Relaxed structures from a DFT study of gaseous i-C3F7OCH3; name: heptafluoroisopropyl methyl ether

They can include metastable forms and fragments. An ion may have rearranged or come apart. Learned potentials proposed many of the starting structures.

The neutral form of the molecule with SMILES COC(F)(C(F)(F)F)C(F)(F)F (4 C, 7 F, 3 H and 1 O atoms, singlet), relaxed in ωB97X-D3(BJ):
15
pbc="F F F"
C 1.66 -1.044 -0.648
O 0.918 0.185 -0.62
C -0.045 0.333 0.327
F 0.468 0.273 1.602
C -0.619 1.772 0.136
F -1.364 1.833 -0.976
F -1.377 2.126 1.178
F 0.38 2.65 0.031
C -1.157 -0.77 0.261
F -2.244 -0.419 0.953
F -1.514 -0.997 -1.009
F -0.693 -1.92 0.775
H 1.063 -1.853 -1.095
H 2.535 -0.841 -1.277
H 1.988 -1.327 0.362

The cation of the molecule with SMILES COC(F)(C(F)(F)F)C(F)(F)F (4 C, 7 F, 3 H and 1 O atoms, charge +1, doublet), relaxed in ωB97X-D3(BJ):
15
pbc="F F F"
C 2.071 -0.608 -0.023
O 0.856 -0.051 0.526
C -0.263 -0.004 -0.201
F -0.15 -0.506 -1.422
C -0.703 1.586 -0.324
F -0.844 2.087 0.879
F 0.288 2.168 -0.975
F -1.815 1.639 -1.013
C -1.416 -0.858 0.616
F -0.957 -2.097 0.666
F -1.556 -0.352 1.817
F -2.527 -0.796 -0.076
H 2.331 -0.032 -0.93
H 2.82 -0.522 0.77
H 1.864 -1.655 -0.31

The anion of the molecule with SMILES COC(F)(C(F)(F)F)C(F)(F)F (4 C, 7 F, 3 H and 1 O atoms, charge -1, doublet), relaxed in ωB97X-D3(BJ):
15
pbc="F F F"
C 2.633 -2.059 -0.992
O 0.64 0.52 -0.477
C -0.299 0.637 0.352
F 0.092 0.49 1.784
C -0.947 2.072 0.381
F -1.526 2.37 -0.807
F -1.905 2.254 1.323
F -0.005 3.006 0.603
C -1.391 -0.492 0.24
F -2.378 -0.442 1.168
F -2.007 -0.456 -0.966
F -0.817 -1.705 0.35
H 2.287 -3.081 -0.811
H 3.655 -1.908 -1.351
H 1.97 -1.205 -0.798

The neutral form of the molecule with SMILES CO[C](C(F)(F)F)C(F)(F)F (4 C, 6 F, 3 H and 1 O atoms, doublet), relaxed in ωB97X-D3(BJ):
14
pbc="F F F"
C 1.691 1.134 0.257
O 1.156 -0.18 0.035
C -0.143 -0.34 -0.229
C -1.179 0.616 0.297
F -1.062 1.845 -0.256
F -2.416 0.173 0.047
F -1.066 0.793 1.637
C -0.531 -1.753 -0.593
F 0.546 -2.462 -0.949
F -1.402 -1.776 -1.62
F -1.123 -2.4 0.438
H 2.767 0.987 0.409
H 1.247 1.595 1.15
H 1.516 1.768 -0.624

The cation of the molecule with SMILES CO[C](C(F)(F)F)C(F)(F)F (4 C, 6 F, 3 H and 1 O atoms, charge +1, singlet), relaxed in ωB97X-D3(BJ):
14
pbc="F F F"
C 1.715 1.198 0.241
O 1.062 -0.096 -0.155
C -0.137 -0.379 -0.124
C -1.237 0.616 0.376
F -1.083 1.758 -0.29
F -2.435 0.12 0.168
F -1.029 0.809 1.676
C -0.525 -1.813 -0.61
F 0.561 -2.492 -0.918
F -1.304 -1.669 -1.674
F -1.179 -2.4 0.383
H 2.733 0.892 0.503
H 1.169 1.634 1.084
H 1.689 1.822 -0.661

The anion of the molecule with SMILES CO[C](C(F)(F)F)C(F)(F)F (4 C, 6 F, 3 H and 1 O atoms, charge -1, singlet), relaxed in ωB97X-D3(BJ):
14
pbc="F F F"
C 1.843 0.929 0.051
O 0.874 0.108 0.657
C -0.284 -0.067 -0.163
C -1.446 0.572 0.456
F -1.221 1.904 0.711
F -2.581 0.509 -0.296
F -1.861 0.097 1.708
C -0.399 -1.464 -0.583
F 0.712 -1.885 -1.276
F -1.472 -1.717 -1.383
F -0.506 -2.436 0.422
H 2.697 1.009 0.749
H 1.447 1.942 -0.15
H 2.198 0.5 -0.905

The neutral form of the molecule with SMILES CO[C](F)C(F)(F)F (3 C, 4 F, 3 H and 1 O atoms, doublet), relaxed in ωB97X-D3(BJ):
11
pbc="F F F"
C -1.856 0.36 0.263
O -0.56 0.412 -0.351
C 0.367 -0.382 0.172
F 0.494 -0.328 1.514
C 1.704 -0.301 -0.533
F 1.553 -0.525 -1.842
F 2.283 0.908 -0.388
F 2.546 -1.211 -0.035
H -2.496 0.994 -0.346
H -2.227 -0.668 0.261
H -1.808 0.741 1.284

The cation of the molecule with SMILES CO[C](F)C(F)(F)F (3 C, 4 F, 3 H and 1 O atoms, charge +1, singlet), relaxed in ωB97X-D3(BJ):
11
pbc="F F F"
C -1.935 0.308 0.297
O -0.606 0.173 -0.403
C 0.432 -0.109 0.19
F 0.454 -0.307 1.447
C 1.797 -0.242 -0.564
F 1.604 -0.021 -1.842
F 2.616 0.652 -0.042
F 2.24 -1.467 -0.35
H -2.617 0.541 -0.513
H -2.148 -0.65 0.767
H -1.837 1.121 1.013

The anion of the molecule with SMILES CO[C](F)C(F)(F)F (3 C, 4 F, 3 H and 1 O atoms, charge -1, singlet), relaxed in ωB97X-D3(BJ):
11
pbc="F F F"
C 1.805 0.178 0.463
O 0.417 0.368 0.522
C -0.285 -0.569 -0.278
F -0.704 -1.613 0.659
C -1.59 0.121 -0.583
F -2.309 0.634 0.476
F -2.464 -0.707 -1.212
F -1.404 1.184 -1.413
H 2.098 -0.789 0.895
H 2.275 0.981 1.045
H 2.162 0.212 -0.574

The neutral form of the molecule with SMILES [CH2]OC(F)(C(F)(F)F)C(F)(F)F (4 C, 7 F, 2 H and 1 O atoms, doublet), relaxed in ωB97X-D3(BJ):
14
pbc="F F F"
C -1.839 -1.197 0.01
O -0.545 -0.994 0.441
C 0.231 -0.075 -0.221
F 0.273 -0.311 -1.568
C 1.68 -0.274 0.325
F 2.558 0.437 -0.387
F 1.756 0.104 1.606
F 2.015 -1.563 0.236
C -0.305 1.386 -0.04
F -0.587 1.625 1.243
F 0.597 2.281 -0.456
F -1.421 1.556 -0.76
H -2.054 -1.042 -1.049
H -2.358 -1.935 0.62

The cation of the molecule with SMILES [CH2]OC(F)(C(F)(F)F)C(F)(F)F (4 C, 7 F, 2 H and 1 O atoms, charge +1, singlet), relaxed in ωB97X-D3(BJ):
14
pbc="F F F"
C -1.079 -1.87 -0.241
O -0.555 -0.958 0.424
C 0.112 0.205 -0.221
F 0.023 0.077 -1.54
C 1.613 0.105 0.223
F 2.285 1.092 -0.337
F 1.705 0.157 1.542
F 2.072 -1.072 -0.214
C -0.711 1.452 0.254
F -0.718 1.518 1.576
F -0.176 2.537 -0.271
F -1.959 1.29 -0.195
H -1.071 -1.852 -1.344
H -1.543 -2.68 0.343

The anion of the molecule with SMILES [CH2]OC(F)(C(F)(F)F)C(F)(F)F (4 C, 7 F, 2 H and 1 O atoms, charge -1, singlet), relaxed in ωB97X-D3(BJ):
14
pbc="F F F"
C -1.006 -1.174 -0.099
O -1.207 -1.45 1.181
C 0.016 0.004 -0.344
F 0.219 0.178 -1.717
C 1.412 -0.314 0.237
F 2.358 0.531 -0.26
F 1.476 -0.219 1.567
F 1.806 -1.552 -0.115
C -0.522 1.365 0.149
F -0.668 1.445 1.471
F 0.297 2.39 -0.22
F -1.717 1.627 -0.418
H -0.557 -1.996 -0.734
H -1.906 -0.835 -0.696

The neutral form of the molecule with SMILES [O]C(F)(C(F)(F)F)C(F)(F)F (3 C, 7 F and 1 O atoms, doublet), relaxed in ωB97X-D3(BJ):
11
pbc="F F F"
O 0.075 1.425 -1.042
C -0.016 0.633 0.005
F -0.157 1.289 1.199
C 1.318 -0.209 0.119
F 2.34 0.637 0.222
F 1.488 -0.97 -0.955
F 1.288 -0.978 1.2
C -1.302 -0.272 -0.155
F -1.231 -1.003 -1.26
F -2.368 0.523 -0.225
F -1.436 -1.076 0.893

The cation of the molecule with SMILES [O]C(F)(C(F)(F)F)C(F)(F)F (3 C, 7 F and 1 O atoms, charge +1, singlet), relaxed in ωB97X-D3(BJ):
11
pbc="F F F"
O -0.549 -0.39 0.274
C 0.455 0.213 -0.121
F 0.392 1.137 -0.985
C 1.884 -0.138 0.43
F 2.368 0.966 0.963
F 2.604 -0.521 -0.606
F 1.775 -1.093 1.319
C -2.006 -0.087 -0.242
F -1.98 -0.318 -1.513
F -2.232 1.151 0.053
F -2.71 -0.92 0.427

The anion of the molecule with SMILES [O]C(F)(C(F)(F)F)C(F)(F)F (3 C, 7 F and 1 O atoms, charge -1, singlet), relaxed in ωB97X-D3(BJ):
11
pbc="F F F"
O -0.491 1.75 -0.024
C -0.125 0.596 0.283
F 0.147 0.371 1.745
C -1.215 -0.512 0.04
F -1.559 -0.578 -1.267
F -2.335 -0.222 0.721
F -0.86 -1.769 0.396
C 1.269 0.178 -0.315
F 1.753 -1.015 0.102
F 2.201 1.096 -0.014
F 1.215 0.105 -1.666
